Relaxed crystal structures

SrPb2S3 (Immm), relaxed in r2SCAN+rVV10:
{"group": "Immm", "cell": {"a": 4.223, "b": 12.685, "c": 5.963}, "sites": [["Sr", "2a", 0, 0, 0], ["Pb", "4g", 0, 0.3332, 0], ["S", "2c", 0.5, 0.5, 0], ["S", "4h", 0, 0.3339, 0.5]]}

BaPb2S3 (Immm), relaxed in r2SCAN+rVV10:
{"group": "Immm", "cell": {"a": 4.299, "b": 12.947, "c": 6.104}, "sites": [["Ba", "2a", 0, 0, 0], ["Pb", "4g", 0, 0.3332, 0], ["S", "2c", 0.5, 0.5, 0], ["S", "4h", 0, 0.324, 0.5]]}

CaPb2S3 (Immm), relaxed in r2SCAN+rVV10:
{"group": "Immm", "cell": {"a": 4.127, "b": 12.502, "c": 5.865}, "sites": [["Ca", "2a", 0, 0, 0], ["Pb", "4g", 0, 0.3329, 0], ["S", "2c", 0.5, 0.5, 0], ["S", "4h", 0, 0.3433, 0.5]]}

Pb5La2S8 (C2/m), relaxed in r2SCAN+rVV10:
{"group": "C2/m", "cell": {"a": 14.306, "b": 8.391, "c": 8.384, "beta": 124.79}, "sites": [["La", "4e", 0.25, 0.25, 0], ["Pb", "2b", 0, 0.5, 0], ["Pb", "2c", 0, 0, 0.5], ["Pb", "2d", 0, 0.5, 0.5], ["Pb", "4f", 0.25, 0.25, 0.5], ["S", "4i", 0.2496, 0, 0.2389], ["S", "4i", 0.2499, 0, 0.7574], ["S", "8j", 0.0058, 0.2512, 0.7542]]}

SrPb2S3 (C2/m), relaxed in r2SCAN+rVV10:
{"group": "C2/m", "cell": {"a": 7.314, "b": 12.668, "c": 7.322, "beta": 109.45}, "sites": [["Sr", "4g", 0, 0.1667, 0], ["Pb", "2b", 0, 0.5, 0], ["Pb", "2c", 0, 0, 0.5], ["Pb", "4h", 0, 0.3335, 0.5], ["S", "4i", 0.2483, 0, 0.2481], ["S", "8j", 0.25, 0.3328, 0.2487]]}

PbLaS (P4/nmm), relaxed in r2SCAN+rVV10:
{"group": "P4/nmm", "origin": 2, "cell": {"a": 4.2, "c": 9.382}, "sites": [["Pb", "2a", 0.75, 0.25, 0], ["La", "2c", 0.25, 0.25, 0.3183], ["S", "2c", 0.25, 0.25, 0.6262]]}

PbLaS (Pmmn), relaxed in r2SCAN+rVV10:
{"group": "Pmmn", "origin": 2, "cell": {"a": 4.151, "b": 4.125, "c": 9.76}, "sites": [["Pb", "2b", 0.25, 0.75, 0.0492], ["La", "2a", 0.25, 0.25, 0.3251], ["S", "2a", 0.25, 0.25, 0.6221]]}

CaPb2S3 (C2/m), relaxed in r2SCAN+rVV10:
{"group": "C2/m", "cell": {"a": 7.173, "b": 12.41, "c": 7.203, "beta": 109.33}, "sites": [["Ca", "4g", 0, 0.1667, 0], ["Pb", "2b", 0, 0.5, 0], ["Pb", "2c", 0, 0, 0.5], ["Pb", "4h", 0, 0.3341, 0.5], ["S", "4i", 0.2341, 0, 0.2351], ["S", "8j", 0.252, 0.3279, 0.2404]]}
